Relaxed structures from a DFT study of an O vacancy holding one H in amorphous Ga-Zn oxide (Ga:Zn = 2:1)

They can include metastable forms and reference structures, such as a clean host or a free molecule. Learned potentials proposed many of the starting structures, and made any amorphous part.

A periodic cell (Ga48HO95Zn24, charge -1), relaxed in HSE06:
168
Lattice="12.835 0 0 0 12.835 0 0 0 12.835" pbc="T T T"
O 1.153 0.004 0.012
Ga 4.988 2.162 0.041
O 9.296 4.106 0.09
Ga 9.119 7.918 0.08
O 1.461 10.048 0.223
Ga 10.792 3.205 0.35
O 3.744 8.292 0.38
O 6.696 2.625 0.542
O 9.35 9.76 0.526
O 2.951 5.507 0.623
O 11.598 12.197 0.595
O 9.313 1.286 0.769
Ga 1.905 1.446 0.794
O 5.632 5.962 0.826
Ga 3.317 10.021 0.823
O 10.808 7.235 0.904
O 0.637 7.108 1.007
Ga 0.288 11.238 1.12
O 3.655 1.683 1.215
Ga 4.079 6.86 1.471
O 6.529 12.744 1.469
Ga 7.648 1.353 1.589
O 8.483 7.035 1.602
Zn 1.573 5.656 1.927
O 11.999 9.841 1.853
Zn 10.614 0.471 2.003
O 11.105 2.731 2.118
Ga 6.838 6.546 2.079
Ga 10.183 10.085 2.171
Ga 0.031 8.276 2.275
O 1.029 1.721 2.459
O 3.656 10.651 2.53
O 5.522 7.803 2.561
Ga 10.122 6.959 2.652
O 0.125 4.858 2.824
O 1.044 11.69 2.781
Zn 5.215 12.071 2.812
Ga 12.696 3.086 2.947
O 4.978 3.906 2.877
O 9.784 11.707 2.901
Zn 3.82 2.341 3.068
O 8.101 2.326 3.052
O 3.123 6.371 3.086
Zn 9.624 3.48 3.263
O 1.54 8.716 3.256
O 9.593 8.737 3.327
O 7.233 5.455 3.507
O 11.855 7.363 3.504
Zn 6.685 3.517 3.578
O 10.226 5.355 3.642
Ga 2.159 10.407 3.629
Ga 0.516 0.357 3.701
O 4.845 0.884 3.731
O 11.53 0.608 3.881
Ga 5.659 8.992 3.93
Ga 4.013 4.973 3.968
O 6.18 10.755 3.953
O 2.737 3.621 4.187
Ga 12.133 5.762 4.376
Zn 2.031 7.344 4.53
Ga 10.132 12.072 4.691
O 12.641 3.049 4.806
O 7.077 8.077 4.859
Ga 8.73 8.957 4.944
Ga 6.742 6.22 5.095
O 4.32 9.009 5.159
O 1.302 0.553 5.321
O 9.697 3.166 5.293
O 1.016 5.67 5.253
O 4.938 5.887 5.289
O 8.664 10.786 5.305
Ga 5.442 1.234 5.413
O 6.637 2.715 5.385
Ga 1.38 3.803 5.377
O 2.121 10.587 5.407
Zn 11.243 1.913 5.634
Zn 9.638 5.093 5.635
Ga 6.926 11.307 5.56
O 11.442 11.347 5.731
O 9.47 0.626 5.843
Ga 8.27 2.127 5.97
O 4.201 12.341 6.034
O 6.812 0.204 6.137
O 11.312 5.845 6.11
Ga 3.925 10.544 6.182
Ga 2.842 0.67 6.345
O 7.881 5.477 6.292
O 4.062 2.071 6.369
O 2.408 7.417 6.432
Zn 4.317 7.462 6.359
O 9.539 8.421 6.457
O 12.57 8.585 6.634
Zn 0.124 12.334 6.599
Zn 11.027 9.726 6.665
Zn 1.474 9.3 6.872
O 5.91 10.549 6.982
O 1.794 3.904 7.146
O 11.857 1.004 7.336
Ga 1.806 5.819 7.27
Ga 11.89 7.065 7.353
Zn 10.008 12.764 7.584
O 8.162 2.878 7.78
O 3.101 10.101 7.788
Ga 7.486 4.659 7.926
O 5.431 7.371 7.89
O 1.998 0.468 7.97
Zn 4.805 2.907 7.95
Zn 6.004 12.351 7.987
Zn 8.856 7.647 8.092
O 0.526 11.052 8.07
O 5.686 4.561 8.32
Zn 5.785 9.179 8.349
O 0.401 6.305 8.387
O 10.461 10.945 8.399
Zn 1.828 2.519 8.63
O 10.772 7.744 8.66
Ga 2.35 11.579 8.674
O 7.944 12.295 8.748
O 6.091 1.409 8.804
O 2.914 5.97 8.783
Ga 4.734 6.029 8.941
O 8.288 5.999 8.886
Ga 11.723 1.416 9.148
Ga 8.004 1.508 9.141
O 9.915 1.155 9.173
O 7.732 9.219 9.183
Ga 8.783 10.762 9.28
O 4.302 12.183 9.26
O 3.563 2.441 9.436
Ga 12.083 11.042 9.368
O 0.121 2.666 9.655
Ga 4.622 1.056 9.943
Ga 1.366 6.444 10.02
O 5.132 9.25 10.283
O 12.165 12.69 10.253
Ga 11.312 7.96 10.358
O 2.112 10.956 10.411
O 12.28 9.632 10.579
O 2.105 8.048 10.656
H 9.553 10.294 10.669
Zn 4.077 10.9 10.717
O 4.803 6.327 10.767
Zn 8.261 6.332 10.754
O 8.113 1.945 10.942
O 1.535 4.796 10.877
Ga 6.846 9.168 10.963
O 12.568 6.861 11.069
Ga 1.244 9.56 11.225
O 7.183 4.778 11.281
O 9.832 7.452 11.266
Zn 3.94 7.966 11.29
Ga 0.206 3.457 11.356
O 5.139 0.809 11.666
O 7.194 10.813 11.679
Zn 9.202 0.609 11.771
O 7.415 7.774 11.939
Ga 12.346 0.327 12.042
O 11.699 2.052 11.994
O 4.505 3.72 11.973
Ga 5.598 5.246 11.991
Ga 7.909 3.333 12.115
Ga 2.77 4.295 12.14
Ga 8.995 11.15 12.158
O 1.615 2.863 12.501
O 12.072 4.515 12.595
O 4.33 11.035 12.584
Zn 5.957 12.045 12.605
Ga 12.145 6.359 12.804

A periodic cell (Ga48HO95Zn24, charge +1), relaxed in r2SCAN:
168
Lattice="12.835 0 0 0 12.835 0 0 0 12.835" pbc="T T T"
Ga 9.094 8.055 0.094
O 9.12 3.023 0.228
O 1.496 9.958 0.234
Ga 10.891 3.163 0.296
O 6.612 2.538 0.435
O 3.805 8.246 0.366
O 9.096 0.302 0.487
O 11.681 12.105 0.499
O 2.994 5.474 0.651
Ga 1.904 1.461 0.76
Ga 3.345 9.942 0.846
O 9.157 9.852 0.805
O 5.674 5.926 0.861
O 10.84 7.387 0.858
O 0.683 7.019 0.992
Ga 0.391 11.216 1.087
Ga 8.298 11.499 1.07
O 3.655 1.683 1.2
Ga 7.87 1.5 1.31
Ga 4.106 6.824 1.485
O 8.543 6.957 1.533
O 6.764 12.545 1.541
Zn 10.758 0.368 1.846
Zn 1.601 5.544 1.946
O 12.108 9.835 1.922
O 11.08 2.541 2.057
Ga 6.884 6.571 2.081
Ga 0.137 8.229 2.248
Ga 10.329 9.94 2.255
O 1.041 1.658 2.447
Ga 10.164 6.934 2.605
O 5.553 7.803 2.559
O 3.775 10.536 2.558
O 0.083 4.746 2.736
O 1.206 11.642 2.725
O 9.615 11.615 2.728
O 8.173 2.285 2.9
Ga 12.669 2.976 2.937
O 4.977 3.869 2.861
Zn 5.192 12.001 2.889
Zn 3.759 2.341 3.036
O 3.149 6.325 3.091
Zn 9.66 3.447 3.241
O 1.632 8.657 3.242
Zn 6.747 3.523 3.39
O 11.905 7.317 3.432
O 9.642 8.652 3.389
O 7.278 5.453 3.499
O 10.262 5.307 3.559
Ga 2.246 10.341 3.633
Ga 0.58 0.251 3.666
O 11.571 0.308 3.664
O 4.718 0.816 3.692
Ga 5.663 8.996 3.929
O 6.254 10.745 3.943
Ga 4.045 4.94 3.992
O 2.712 3.61 4.147
Ga 12.153 5.721 4.313
Zn 2.086 7.286 4.533
Ga 10.145 12.087 4.563
O 12.593 2.969 4.806
O 7.083 8.076 4.852
Ga 8.726 8.955 4.961
Ga 6.749 6.216 5.082
O 6.633 2.82 5.231
O 9.634 3.216 5.246
O 1.01 5.645 5.173
O 4.337 9.015 5.174
O 8.718 10.809 5.237
O 1.259 0.553 5.319
Ga 5.439 1.365 5.272
Ga 1.353 3.789 5.347
O 4.955 5.878 5.324
O 2.153 10.609 5.397
Ga 6.995 11.359 5.549
O 9.527 0.705 5.604
Zn 9.635 5.124 5.556
Zn 11.151 2.037 5.764
Ga 8.206 2.063 5.837
O 6.843 0.321 5.912
O 11.289 11.457 5.908
O 11.318 5.849 6.05
Ga 3.923 10.522 6.215
O 4.218 12.347 6.188
Ga 2.824 0.697 6.315
O 4.043 2.108 6.272
O 7.944 5.607 6.328
O 2.465 7.369 6.424
Zn 4.381 7.504 6.418
O 9.531 8.454 6.482
O 12.565 8.622 6.616
Zn 0.093 12.457 6.684
Zn 10.997 9.739 6.822
Zn 1.461 9.321 6.867
O 5.978 10.617 6.978
O 1.826 3.894 7.11
Ga 1.928 5.785 7.3
Ga 11.989 7.034 7.297
Zn 10.031 12.544 7.303
O 11.629 1.033 7.433
O 8.144 2.871 7.657
Zn 5.656 12.459 7.728
Zn 9.001 7.303 7.849
O 3.063 10.09 7.801
O 1.914 0.51 7.919
Zn 4.716 2.982 7.873
Ga 7.489 4.639 7.878
O 5.524 7.507 7.938
O 0.504 11.079 8.044
O 5.697 4.579 8.285
O 8.303 12.622 8.289
O 0.486 6.296 8.354
Zn 6.025 9.302 8.446
O 5.969 1.351 8.616
Zn 1.778 2.514 8.609
O 10.811 7.594 8.612
O 10.456 10.886 8.57
Ga 2.306 11.598 8.667
O 3.011 5.961 8.821
O 8.251 5.966 8.923
Ga 4.834 6.105 8.937
Ga 7.946 1.525 8.964
Ga 11.617 1.493 9.242
O 4.165 12.212 9.252
O 3.526 2.51 9.382
Ga 12.108 11.055 9.399
O 7.713 9.808 9.507
O 0.117 2.705 9.634
Ga 8.859 11.321 9.584
O 9.898 1.623 9.761
Ga 4.563 1.097 9.864
Ga 1.386 6.485 10.007
O 12.183 12.727 10.225
Ga 11.29 7.996 10.301
O 5.17 9.389 10.381
O 2.036 10.974 10.416
O 12.295 9.621 10.578
Zn 8.202 6.548 10.724
O 2.175 8.044 10.656
Zn 3.988 10.95 10.737
O 7.601 1.695 10.796
O 5.004 6.421 10.751
O 1.514 4.853 10.889
O 12.566 6.913 11.036
Ga 6.864 9.416 11.122
Zn 9.195 0.416 11.183
O 9.774 7.65 11.236
Ga 1.251 9.52 11.219
Ga 0.235 3.479 11.33
Zn 4.028 8.007 11.268
O 7.385 4.865 11.442
H 7.852 11.496 11.529
O 4.902 0.856 11.642
Ga 7.783 3.152 11.845
O 4.55 3.816 11.861
Ga 12.464 0.281 11.994
Ga 5.703 5.305 11.998
O 7.379 7.937 12.017
O 11.914 2.031 12.081
Ga 2.799 4.362 12.096
O 7.201 11.042 12.155
O 1.653 2.927 12.508
O 11.889 4.575 12.465
O 4.276 11.047 12.615
Zn 5.661 12.295 12.734
Ga 4.871 2.266 12.807
Ga 12.148 6.423 12.763
O 1.257 12.797 12.823

A periodic cell (Ga48HO95Zn24, charge +1), relaxed in HSE06:
168
Lattice="12.835 0 0 0 12.835 0 0 0 12.835" pbc="T T T"
Ga 9.091 8.058 0.092
O 9.131 3.029 0.218
O 1.494 9.971 0.223
Ga 10.896 3.163 0.289
O 6.616 2.525 0.425
O 3.803 8.257 0.375
O 9.091 0.303 0.499
O 11.691 12.114 0.494
O 2.989 5.491 0.651
Ga 1.903 1.469 0.763
O 9.152 9.852 0.812
Ga 3.34 9.954 0.836
O 5.67 5.941 0.861
O 10.824 7.368 0.856
O 0.661 7.018 0.996
Ga 0.383 11.212 1.084
Ga 8.302 11.501 1.068
O 3.651 1.7 1.192
Ga 7.856 1.487 1.313
Ga 4.104 6.833 1.486
O 8.533 6.977 1.538
O 6.766 12.536 1.536
Zn 10.758 0.361 1.847
O 12.094 9.826 1.902
Zn 1.597 5.561 1.951
O 11.092 2.55 2.051
Ga 6.879 6.579 2.081
Ga 0.122 8.229 2.248
Ga 10.322 9.936 2.257
O 1.04 1.656 2.449
O 3.744 10.553 2.546
Ga 10.152 6.934 2.602
O 5.555 7.808 2.564
O 0.085 4.739 2.74
O 1.175 11.632 2.73
O 9.62 11.609 2.733
O 8.172 2.295 2.882
Ga 12.673 2.974 2.94
O 4.981 3.873 2.866
Zn 5.181 11.993 2.9
Zn 3.769 2.347 3.034
O 3.156 6.328 3.09
Zn 9.67 3.439 3.234
O 1.61 8.653 3.246
Zn 6.751 3.529 3.393
O 11.889 7.318 3.423
O 9.643 8.652 3.393
O 7.278 5.459 3.492
O 10.259 5.311 3.556
Ga 2.226 10.336 3.621
Ga 0.572 0.252 3.664
O 11.566 0.312 3.665
O 4.721 0.818 3.693
Ga 5.673 8.986 3.942
O 6.241 10.737 3.95
Ga 4.051 4.945 3.989
O 2.725 3.62 4.162
Ga 12.14 5.73 4.303
Zn 2.077 7.278 4.533
Ga 10.135 12.091 4.565
O 12.614 2.955 4.805
O 7.096 8.071 4.851
Ga 8.731 8.958 4.964
Ga 6.762 6.215 5.077
O 6.645 2.799 5.222
O 9.642 3.211 5.242
O 0.99 5.653 5.15
O 4.353 9.008 5.185
O 8.704 10.809 5.226
O 1.266 0.522 5.311
Ga 5.445 1.357 5.271
Ga 1.352 3.816 5.338
O 4.971 5.878 5.313
O 2.159 10.581 5.384
O 9.519 0.708 5.602
Zn 9.644 5.115 5.556
Ga 6.985 11.351 5.553
Zn 11.157 2.041 5.77
Ga 8.214 2.068 5.841
O 6.83 0.306 5.92
O 11.274 11.462 5.907
O 11.319 5.856 6.049
Ga 3.917 10.512 6.21
O 4.209 12.331 6.176
Ga 2.827 0.688 6.307
O 4.054 2.088 6.279
O 7.947 5.598 6.323
O 2.472 7.34 6.423
Zn 4.387 7.49 6.416
O 9.529 8.462 6.484
O 12.566 8.618 6.634
Zn 0.089 12.461 6.688
Zn 11.001 9.74 6.824
Zn 1.461 9.322 6.863
O 5.974 10.615 6.981
O 1.826 3.909 7.1
Ga 1.943 5.783 7.327
Ga 11.999 7.026 7.301
Zn 10.035 12.547 7.301
O 11.631 1.038 7.437
O 8.137 2.873 7.655
Zn 5.637 12.462 7.716
O 3.055 10.099 7.795
O 1.92 0.509 7.908
Zn 4.733 2.969 7.882
Ga 7.491 4.644 7.877
Zn 9.019 7.305 7.858
O 5.514 7.505 7.949
O 0.498 11.091 8.051
O 5.701 4.585 8.28
O 8.319 12.632 8.293
O 0.495 6.298 8.362
Zn 6.022 9.301 8.449
O 5.972 1.345 8.623
Zn 1.784 2.515 8.603
O 10.823 7.58 8.618
O 10.46 10.885 8.576
Ga 2.302 11.601 8.662
O 3.017 5.961 8.839
O 8.257 5.961 8.921
Ga 4.839 6.102 8.947
Ga 7.951 1.528 8.962
Ga 11.62 1.499 9.245
O 4.158 12.216 9.251
O 3.532 2.501 9.379
Ga 12.106 11.061 9.405
O 7.711 9.811 9.508
O 0.122 2.704 9.639
Ga 8.86 11.322 9.576
O 9.906 1.64 9.755
Ga 4.566 1.092 9.864
Ga 1.384 6.486 10.02
O 12.178 12.73 10.231
Ga 11.293 7.996 10.304
O 5.173 9.387 10.391
O 2.032 10.969 10.406
O 12.297 9.62 10.571
Zn 8.22 6.528 10.731
O 2.17 8.043 10.666
Zn 3.982 10.944 10.727
O 7.614 1.713 10.787
O 5.005 6.415 10.757
O 1.515 4.857 10.9
O 12.564 6.917 11.042
Ga 6.867 9.415 11.117
Zn 9.2 0.429 11.176
O 9.782 7.646 11.241
Ga 1.248 9.522 11.213
Ga 0.238 3.483 11.33
Zn 4.028 8.001 11.275
O 7.379 4.862 11.457
H 7.854 11.484 11.529
O 4.914 0.861 11.638
Ga 7.79 3.153 11.85
O 4.541 3.823 11.88
Ga 12.474 0.288 11.993
Ga 5.699 5.304 12.006
O 7.392 7.942 12.005
O 11.921 2.034 12.081
Ga 2.793 4.368 12.111
O 7.209 11.036 12.151
O 1.647 2.936 12.516
O 11.887 4.574 12.457
O 4.273 11.052 12.606
Zn 5.668 12.287 12.721
Ga 4.873 2.266 12.801
Ga 12.136 6.42 12.761
O 1.258 12.809 12.827

A periodic cell (Ga48HO95Zn24, charge +1), relaxed in r2SCAN:
168
Lattice="12.835 0 0 0 12.835 0 0 0 12.835" pbc="T T T"
Ga 9.143 8.023 0.022
Ga 4.99 2.204 0.076
O 1.286 12.754 0.079
O 1.421 9.934 0.279
O 9.031 0.278 0.399
Ga 11.081 3.237 0.351
O 3.778 8.276 0.403
O 6.748 2.558 0.484
O 9.393 9.857 0.502
O 11.646 12.166 0.531
O 2.991 5.487 0.668
Ga 1.97 1.427 0.801
O 10.84 7.276 0.833
O 5.646 5.964 0.915
Ga 3.274 9.963 0.886
O 0.701 7.069 1.047
Ga 0.306 11.18 1.142
O 3.697 1.7 1.261
Ga 7.645 1.154 1.423
Ga 4.085 6.861 1.518
O 8.528 6.992 1.496
O 6.26 0.009 1.602
Zn 10.681 0.376 1.945
O 12.012 9.825 1.915
Zn 1.603 5.567 1.967
O 11.107 2.527 2.059
Ga 6.881 6.635 2.089
Ga 10.19 10.05 2.159
Ga 0.056 8.251 2.289
O 1.069 1.672 2.469
Ga 10.125 6.94 2.584
O 5.543 7.846 2.584
O 3.676 10.554 2.603
O 0.063 4.753 2.712
O 8.224 2.211 2.793
O 1.079 11.625 2.797
O 5.013 3.83 2.885
O 9.793 11.692 2.864
Zn 5.073 12.052 2.93
Ga 12.697 2.982 2.968
Zn 3.771 2.327 3.101
O 3.161 6.336 3.118
Zn 9.656 3.397 3.23
Zn 6.811 3.487 3.325
O 1.55 8.658 3.297
O 9.55 8.709 3.287
O 10.23 5.275 3.539
O 7.283 5.453 3.463
O 11.817 7.321 3.458
Ga 0.572 0.297 3.694
Ga 2.162 10.342 3.676
O 11.58 0.521 3.885
O 4.491 0.768 3.921
Ga 4.087 4.943 3.981
Ga 5.651 9.03 3.957
O 6.143 10.799 4.035
O 2.734 3.646 4.165
Ga 12.117 5.71 4.297
Zn 2.072 7.291 4.553
Ga 10.143 12.025 4.64
O 12.624 3.023 4.827
O 7.073 8.072 4.864
Ga 8.718 8.959 4.918
Ga 6.779 6.203 5.059
O 6.689 2.749 5.165
O 9.658 3.104 5.225
O 0.977 5.687 5.152
O 4.318 8.982 5.2
O 1.275 0.537 5.345
Ga 5.443 1.368 5.346
Ga 1.368 3.855 5.343
O 4.993 5.851 5.334
O 8.668 10.787 5.296
O 2.095 10.58 5.449
Zn 9.647 5.017 5.54
Zn 11.214 1.86 5.614
Ga 6.949 11.355 5.612
O 9.499 0.597 5.743
Ga 8.226 1.998 5.871
O 11.305 11.352 5.928
O 6.811 0.307 6.071
O 11.306 5.778 6.053
Ga 3.87 10.467 6.231
Ga 2.82 0.696 6.338
O 7.953 5.53 6.299
O 4.152 12.285 6.29
O 4.06 2.094 6.38
O 2.507 7.342 6.441
Zn 4.431 7.466 6.426
O 9.557 8.384 6.403
O 12.607 8.529 6.596
Zn 0.132 12.32 6.603
Zn 11.03 9.621 6.791
Zn 1.477 9.25 6.925
O 5.96 10.59 7.045
O 1.89 3.926 7.095
Ga 1.979 5.795 7.336
Ga 12.025 6.945 7.283
O 11.707 0.923 7.412
Zn 10.099 12.445 7.363
O 8.071 2.804 7.682
Zn 9.039 7.24 7.784
O 3.06 10.05 7.848
Zn 5.443 12.348 7.81
Ga 7.488 4.615 7.871
O 1.91 0.518 7.964
Zn 4.671 3.005 7.955
O 5.57 7.465 7.954
O 0.513 11.017 8.028
O 5.713 4.552 8.348
O 0.516 6.254 8.38
Zn 6.04 9.264 8.481
Zn 1.874 2.562 8.558
O 10.839 7.575 8.564
O 10.491 10.861 8.629
O 5.817 1.25 8.669
Ga 2.277 11.569 8.691
O 8.586 12.769 8.699
O 3.046 5.957 8.847
O 8.281 5.93 8.891
Ga 7.603 1.518 8.968
Ga 4.862 6.103 8.981
Ga 12.008 1.345 9.168
H 9.752 0.926 9.34
O 4.064 12.202 9.342
Ga 12.171 10.974 9.426
O 3.527 2.553 9.493
O 7.72 9.805 9.51
O 0.262 2.711 9.627
O 10.304 1.569 9.848
Ga 8.963 11.182 9.756
Ga 4.439 1.073 9.991
Ga 1.435 6.449 10.039
Ga 11.317 7.91 10.27
O 12.381 12.644 10.252
O 5.146 9.368 10.373
O 1.963 10.916 10.425
O 12.283 9.546 10.597
O 7.786 1.94 10.721
Zn 8.164 6.596 10.662
O 2.181 8.021 10.695
O 4.958 6.41 10.794
Zn 3.921 10.871 10.769
O 1.624 4.822 10.906
O 12.604 6.859 11.031
O 9.806 7.557 11.183
Ga 6.83 9.474 11.157
Ga 0.361 3.453 11.333
Zn 4.026 8.017 11.315
Ga 1.225 9.467 11.278
O 7.376 4.99 11.528
Zn 9.519 1.311 11.596
O 5.008 0.852 11.684
Ga 7.757 3.3 11.936
Ga 12.543 0.265 12.034
O 4.635 3.781 11.965
O 7.408 7.945 11.953
O 11.995 2.018 12.082
Ga 2.88 4.315 12.148
Ga 5.679 5.346 12.062
O 7.096 11.006 12.125
Ga 8.919 11.379 12.293
O 1.744 2.86 12.501
O 12.113 4.573 12.517
O 9.415 3.049 12.62
O 4.109 11.099 12.627
Ga 12.223 6.429 12.781
Zn 5.68 12.132 12.756

A periodic cell (Ga48HO95Zn24, charge +1), relaxed in HSE06:
168
Lattice="12.835 0 0 0 12.835 0 0 0 12.835" pbc="T T T"
Ga 9.142 8.026 0.021
Ga 4.985 2.204 0.064
O 1.287 12.765 0.084
Ga 11.084 3.226 0.338
O 1.419 9.947 0.267
O 9.02 0.272 0.403
O 3.775 8.283 0.411
O 6.744 2.546 0.466
O 9.396 9.857 0.507
O 11.657 12.173 0.531
O 2.992 5.498 0.673
Ga 1.968 1.435 0.804
O 10.825 7.254 0.83
O 5.644 5.979 0.913
Ga 3.27 9.972 0.876
O 0.679 7.063 1.048
Ga 0.301 11.175 1.142
O 3.692 1.72 1.252
Ga 7.637 1.154 1.42
Ga 4.086 6.868 1.521
O 8.52 7.014 1.503
O 6.258 0.007 1.598
O 12.006 9.816 1.898
Zn 10.685 0.366 1.95
Zn 1.601 5.582 1.973
O 11.118 2.536 2.05
Ga 6.878 6.64 2.088
Ga 10.189 10.043 2.165
Ga 0.047 8.248 2.287
O 1.067 1.669 2.47
Ga 10.117 6.938 2.58
O 5.547 7.85 2.588
O 3.649 10.571 2.588
O 0.068 4.747 2.721
O 8.221 2.226 2.77
O 1.05 11.618 2.802
O 5.016 3.837 2.891
O 9.811 11.682 2.875
Zn 5.074 12.052 2.934
Ga 12.7 2.98 2.97
Zn 3.781 2.334 3.098
O 3.169 6.34 3.119
Zn 9.668 3.387 3.224
Zn 6.812 3.493 3.33
O 1.534 8.655 3.298
O 9.556 8.707 3.295
O 11.807 7.32 3.448
O 10.229 5.278 3.537
O 7.285 5.459 3.457
Ga 0.566 0.298 3.694
Ga 2.147 10.339 3.663
O 11.578 0.527 3.888
O 4.502 0.776 3.919
Ga 4.091 4.948 3.982
Ga 5.663 9.021 3.965
O 6.138 10.791 4.037
O 2.745 3.656 4.179
Ga 12.108 5.717 4.289
Zn 2.067 7.285 4.551
Ga 10.131 12.029 4.649
O 12.644 3.009 4.826
O 7.086 8.066 4.858
Ga 8.723 8.961 4.921
O 0.961 5.693 5.136
Ga 6.791 6.2 5.053
O 6.701 2.729 5.158
O 9.665 3.098 5.221
O 4.337 8.977 5.209
O 1.282 0.51 5.338
Ga 5.449 1.362 5.347
Ga 1.368 3.875 5.336
O 5.01 5.851 5.324
O 8.656 10.787 5.286
O 2.106 10.553 5.434
Zn 9.656 5.009 5.538
Zn 11.22 1.862 5.618
Ga 6.939 11.348 5.614
O 9.49 0.598 5.747
Ga 8.234 2.005 5.873
O 11.291 11.364 5.937
O 6.802 0.294 6.075
O 11.308 5.783 6.052
Ga 3.867 10.46 6.225
Ga 2.824 0.686 6.327
O 7.958 5.523 6.293
O 4.148 12.272 6.272
O 4.069 2.076 6.385
O 2.513 7.319 6.439
Zn 4.436 7.453 6.422
O 9.554 8.398 6.41
O 12.607 8.524 6.612
Zn 0.125 12.339 6.622
Zn 11.038 9.623 6.782
Zn 1.477 9.251 6.915
O 5.959 10.588 7.046
O 1.89 3.937 7.087
Ga 12.033 6.937 7.287
O 11.704 0.935 7.427
Ga 1.99 5.793 7.356
Zn 10.101 12.45 7.37
O 8.064 2.808 7.679
Zn 9.057 7.244 7.795
O 3.053 10.058 7.839
Zn 5.431 12.351 7.796
O 1.911 0.512 7.948
Ga 7.488 4.622 7.866
Zn 4.682 2.997 7.96
O 5.56 7.465 7.963
O 0.505 11.027 8.034
O 5.715 4.559 8.338
O 0.525 6.257 8.386
Zn 1.872 2.561 8.549
Zn 6.035 9.264 8.486
O 10.85 7.555 8.571
O 10.49 10.868 8.644
O 5.823 1.244 8.675
Ga 2.273 11.57 8.682
O 8.597 12.784 8.713
O 8.282 5.927 8.888
O 3.051 5.958 8.861
Ga 7.603 1.522 8.964
Ga 4.866 6.101 8.987
Ga 12.002 1.354 9.184
H 9.752 0.937 9.345
O 4.058 12.205 9.333
Ga 12.17 10.981 9.432
O 3.527 2.538 9.481
O 7.717 9.818 9.513
O 0.265 2.711 9.63
Ga 8.961 11.188 9.758
O 10.302 1.574 9.854
Ga 4.441 1.066 9.985
Ga 1.436 6.451 10.049
Ga 11.322 7.908 10.272
O 12.373 12.649 10.259
O 5.149 9.365 10.381
O 1.959 10.911 10.412
O 12.287 9.543 10.588
O 7.785 1.961 10.709
Zn 8.187 6.573 10.673
O 2.178 8.021 10.703
O 4.964 6.405 10.797
Zn 3.917 10.869 10.753
O 1.625 4.827 10.918
O 12.606 6.863 11.037
O 9.819 7.553 11.189
Ga 6.833 9.474 11.154
Ga 0.365 3.458 11.333
Zn 4.028 8.01 11.322
Ga 1.224 9.469 11.271
O 7.373 4.987 11.547
Zn 9.493 1.302 11.591
O 5.002 0.854 11.677
Ga 7.762 3.301 11.939
O 7.425 7.951 11.941
Ga 12.552 0.267 12.037
O 4.625 3.789 11.976
O 12.01 2.018 12.08
Ga 5.676 5.344 12.068
O 7.095 10.996 12.132
Ga 2.874 4.323 12.165
Ga 8.909 11.374 12.306
O 1.738 2.872 12.511
O 12.101 4.569 12.504
O 9.418 3.041 12.614
O 4.11 11.092 12.611
Ga 12.211 6.422 12.778
Zn 5.676 12.127 12.754
